Relaxed structures: Pnma PtSi(101) on P212121 GeF2(011)

3 cells of PtSi(101) on 2 of GeF2(011), with [1-1-1] along [100]; the film is strained by −1.1% and −4.7% in the plane and +3.0% along its normal. The learned potential PET-MAD placed the film on the substrate, for up to three pairs of terminations. DFT then relaxed up to 6 Å on each side of the interface, with the rest of the substrate held and the rest of the film rigid, and the same atoms of each slab alone.

The interface (80 F, 40 Ge, 36 Pt and 36 Si atoms), relaxed in r2SCAN+rVV10:
192
Lattice="-8.8204 0 0 -4.4102 -9.4416 0 0 0 48" pbc="T T F"
F -8.469 -5.461 7.395
F -4.059 -5.461 7.395
Ge -7.508 -3.906 7.359
Ge -3.098 -3.906 7.359
F -6.912 -0.943 7.566
F -2.501 -0.943 7.566
F -8.607 -8.306 7.891
F -4.197 -8.306 7.891
Ge -10.012 -7.126 8.256
Ge -5.602 -7.126 8.256
F -8.855 -3.049 8.282
F -4.445 -3.049 8.282
Ge -7.813 -0.476 9.016
Ge -3.403 -0.476 9.016
F -6.751 -4.362 9.167
F -2.341 -4.362 9.167
F -10.814 -8.601 9.429
F -6.404 -8.601 9.429
F -9.15 -6.597 9.848
F -4.74 -6.597 9.848
F -6.208 -1.96 10.143
F -1.798 -1.96 10.143
Ge -9.84 -3.572 10.387
Ge -5.43 -3.572 10.387
Ge -7.717 -6.761 11.497
Ge -3.307 -6.761 11.497
F -8.507 -8.435 11.774
F -4.097 -8.435 11.774
F -6.928 -3.825 11.936
F -2.518 -3.825 11.936
F -8.643 -1.676 12.287
F -4.232 -1.676 12.287
F -8.998 -5.971 12.56
F -4.588 -5.971 12.56
Ge -5.537 -0.388 12.598
Ge -1.127 -0.388 12.598
F -11.203 -7.26 13.636
F -6.793 -7.26 13.636
Ge -7.742 -3.401 13.598
Ge -3.332 -3.401 13.598
F -6.438 -2.114 13.909
F -2.027 -2.114 13.909
F -9.132 -9.387 14.254
F -4.722 -9.387 14.254
F -10.714 -4.749 14.384
F -6.304 -4.749 14.384
Ge -9.899 -6.439 14.675
Ge -5.488 -6.439 14.675
Ge -7.694 -0.095 15.808
Ge -3.283 -0.095 15.808
F -8.509 -1.784 16.099
F -4.098 -1.784 16.099
F -11.337 -6.589 16.229
F -6.927 -6.589 16.229
F -8.643 -4.42 16.575
F -4.232 -4.42 16.575
F -8.998 -8.715 16.847
F -4.588 -8.715 16.847
Ge -9.947 -3.133 16.885
Ge -5.537 -3.133 16.885
Ge -7.742 -6.145 17.885
Ge -3.332 -6.145 17.885
F -6.793 -0.563 17.923
F -2.383 -0.563 17.923
F -10.848 -4.858 18.196
F -6.438 -4.858 18.196
F -9.132 -2.689 18.541
F -4.722 -2.689 18.541
F -10.714 -7.494 18.672
F -6.303 -7.494 18.672
Ge -9.899 -9.183 18.962
Ge -5.488 -9.183 18.962
Ge -7.694 -2.839 20.095
Ge -3.283 -2.839 20.095
F -8.509 -4.529 20.386
F -4.098 -4.529 20.386
F -11.337 -9.333 20.516
F -6.927 -9.333 20.516
F -8.643 -7.165 20.862
F -4.232 -7.165 20.862
F -8.998 -2.018 21.134
F -4.588 -2.018 21.134
Ge -9.947 -5.877 21.173
Ge -5.537 -5.877 21.173
Ge -12.153 -8.89 22.172
Ge -7.742 -8.89 22.172
F -6.793 -3.307 22.21
F -2.383 -3.307 22.21
F -10.831 -7.601 22.482
F -6.49 -7.522 22.494
F -9.112 -5.44 22.895
F -4.729 -5.448 22.889
F -1.935 -0.722 22.912
F -6.286 -0.781 23.029
Ge -5.512 -2.498 23.274
Ge -1.281 -2.478 23.463
Ge -3.241 -5.758 24.274
Ge -7.698 -5.626 24.304
F -3.917 -7.416 24.485
F -8.498 -7.216 24.645
F -2.656 -2.609 24.634
F -7.033 -2.58 24.879
F -4.232 -0.442 25.048
Ge -9.999 -8.83 25.46
F -8.444 -0.533 25.562
F -8.953 -4.874 25.737
Ge -5.597 -8.867 25.844
F -4.477 -5.227 25.756
F -10.991 -6.373 26.462
F -6.715 -6.196 26.594
Ge -7.665 -2.125 26.592
F -6.18 -0.961 26.725
F -2.11 -3.779 26.879
F -6.041 -3.736 26.974
F -1.795 -0.958 27.027
F -8.693 -8.203 27.186
F -4.774 -8.069 27.235
Ge -3.376 -2.122 27.227
Ge -9.943 -5.22 27.33
Ge -5.377 -5.355 27.409
Si -8.516 -7.956 28.872
Pt -9.307 -5.767 29.563
Pt -6.439 -8.709 29.74
Pt -4.945 -5.436 29.734
Pt -7.813 -2.289 29.712
Pt -3.442 -2.225 29.696
Si -5.623 -1.316 29.705
Pt -10.596 -8.451 29.794
Si -7.204 -4.586 29.804
Si -10.089 -3.172 30.247
Si -11.631 -6.336 30.395
Si -8.68 -0.107 30.428
Si -5.399 -7.252 31.241
Si -3.835 -3.971 31.239
Si -2.407 -0.899 31.351
Si -8.397 -5.948 31.788
Si -9.835 -8.971 31.923
Si -6.928 -2.661 31.871
Pt -10.504 -4.856 32.07
Pt -6.216 -4.921 32.145
Pt -12.07 -8.094 32.179
Pt -4.732 -1.791 32.237
Pt -7.63 -8.113 32.299
Pt -9.124 -1.818 32.263
Pt -3.927 -4.072 33.734
Pt -9.807 -7.163 33.8
Pt -5.369 -7.161 33.762
Pt -8.301 -4.066 33.8
Pt -6.862 -0.904 33.836
Pt -2.474 -0.929 33.836
Si -4.641 -9.431 33.985
Si -3.147 -6.282 33.993
Si -1.687 -3.184 34.001
Si -7.657 -8.1 34.652
Si -6.187 -4.952 34.652
Si -4.717 -1.805 34.652
Si -10.248 -8.895 35.484
Si -8.778 -5.748 35.484
Si -7.308 -2.601 35.484
Si -4.477 -7.561 36.123
Si -3.007 -4.413 36.123
Si -1.537 -1.266 36.123
Pt -6.655 -6.641 36.306
Pt -5.185 -3.493 36.306
Pt -3.715 -0.346 36.306
Pt -11.069 -6.651 36.359
Pt -9.599 -3.504 36.359
Pt -8.129 -0.357 36.359
Pt -10.268 -8.914 37.908
Pt -5.91 -8.911 37.918
Pt -8.798 -5.767 37.908
Pt -4.44 -5.764 37.918
Pt -7.328 -2.619 37.908
Pt -2.97 -2.617 37.918
Si -8.099 -7.996 38.275
Si -6.629 -4.849 38.275
Si -5.159 -1.702 38.275
Si -11.157 -6.644 38.851
Si -9.687 -3.497 38.851
Si -8.217 -0.349 38.851
Si -4.978 -7.445 39.79
Si -3.508 -4.298 39.79
Si -2.038 -1.151 39.79
Pt -11.663 -8.328 40.383
Pt -7.278 -8.319 40.433
Pt -10.193 -5.181 40.383
Pt -5.808 -5.172 40.433
Pt -8.723 -2.034 40.383
Pt -4.338 -2.025 40.433
Si -9.473 -9.212 40.541
Si -8.002 -6.065 40.541
Si -6.532 -2.918 40.541

The strained slab of Pnma PtSi(101) alone (36 Pt and 36 Si atoms), relaxed in r2SCAN+rVV10:
72
Lattice="-8.8204 0 0 -4.4102 -9.4416 0 0 0 25.6" pbc="T T F"
Si -8.377 -7.806 7.065
Si -7.143 -4.663 7.511
Si -5.572 -1.378 7.498
Pt -6.294 -8.681 7.631
Pt -10.521 -8.483 7.647
Pt -7.75 -2.358 7.632
Pt -9.283 -5.742 7.666
Pt -4.934 -5.531 7.725
Pt -3.38 -2.314 7.715
Si -11.613 -6.374 8.334
Si -10.05 -3.236 8.27
Si -8.589 -0.125 8.33
Si -5.378 -7.246 9.231
Si -3.882 -4.045 9.19
Si -2.377 -0.878 9.24
Si -9.81 -8.993 9.809
Si -8.37 -5.884 9.813
Si -6.934 -2.691 9.787
Pt -12.036 -8.132 10.105
Pt -10.554 -4.92 10.103
Pt -7.635 -8.1 10.214
Pt -6.228 -4.902 10.186
Pt -9.11 -1.804 10.182
Pt -4.77 -1.803 10.183
Pt -5.359 -7.18 11.721
Pt -3.916 -4.058 11.711
Pt -9.803 -7.21 11.77
Pt -8.335 -4.062 11.798
Pt -6.874 -0.915 11.804
Pt -2.473 -0.928 11.751
Si -4.643 -9.44 11.94
Si -3.144 -6.294 11.937
Si -1.693 -3.165 11.941
Si -7.659 -8.113 12.604
Si -6.188 -4.966 12.604
Si -4.718 -1.818 12.604
Si -10.25 -8.909 13.436
Si -8.78 -5.761 13.436
Si -7.31 -2.614 13.436
Si -4.479 -7.574 14.075
Si -3.009 -4.427 14.075
Si -1.539 -1.279 14.075
Pt -11.07 -6.665 14.311
Pt -6.657 -6.654 14.257
Pt -9.6 -3.517 14.311
Pt -5.187 -3.506 14.257
Pt -8.13 -0.37 14.311
Pt -3.716 -0.359 14.257
Pt -10.27 -8.927 15.859
Pt -5.912 -8.924 15.87
Pt -8.8 -5.78 15.859
Pt -4.442 -5.777 15.87
Pt -7.33 -2.633 15.859
Pt -2.972 -2.63 15.87
Si -8.101 -8.009 16.227
Si -6.63 -4.862 16.227
Si -5.16 -1.715 16.227
Si -11.159 -6.657 16.803
Si -9.689 -3.51 16.803
Si -8.219 -0.363 16.803
Si -4.98 -7.458 17.741
Si -3.51 -4.311 17.741
Si -2.04 -1.164 17.741
Pt -11.665 -8.342 18.335
Pt -10.195 -5.194 18.335
Pt -8.725 -2.047 18.335
Pt -7.279 -8.332 18.384
Pt -5.809 -5.185 18.384
Pt -4.339 -2.038 18.384
Si -9.474 -9.225 18.492
Si -8.004 -6.078 18.492
Si -6.534 -2.931 18.492
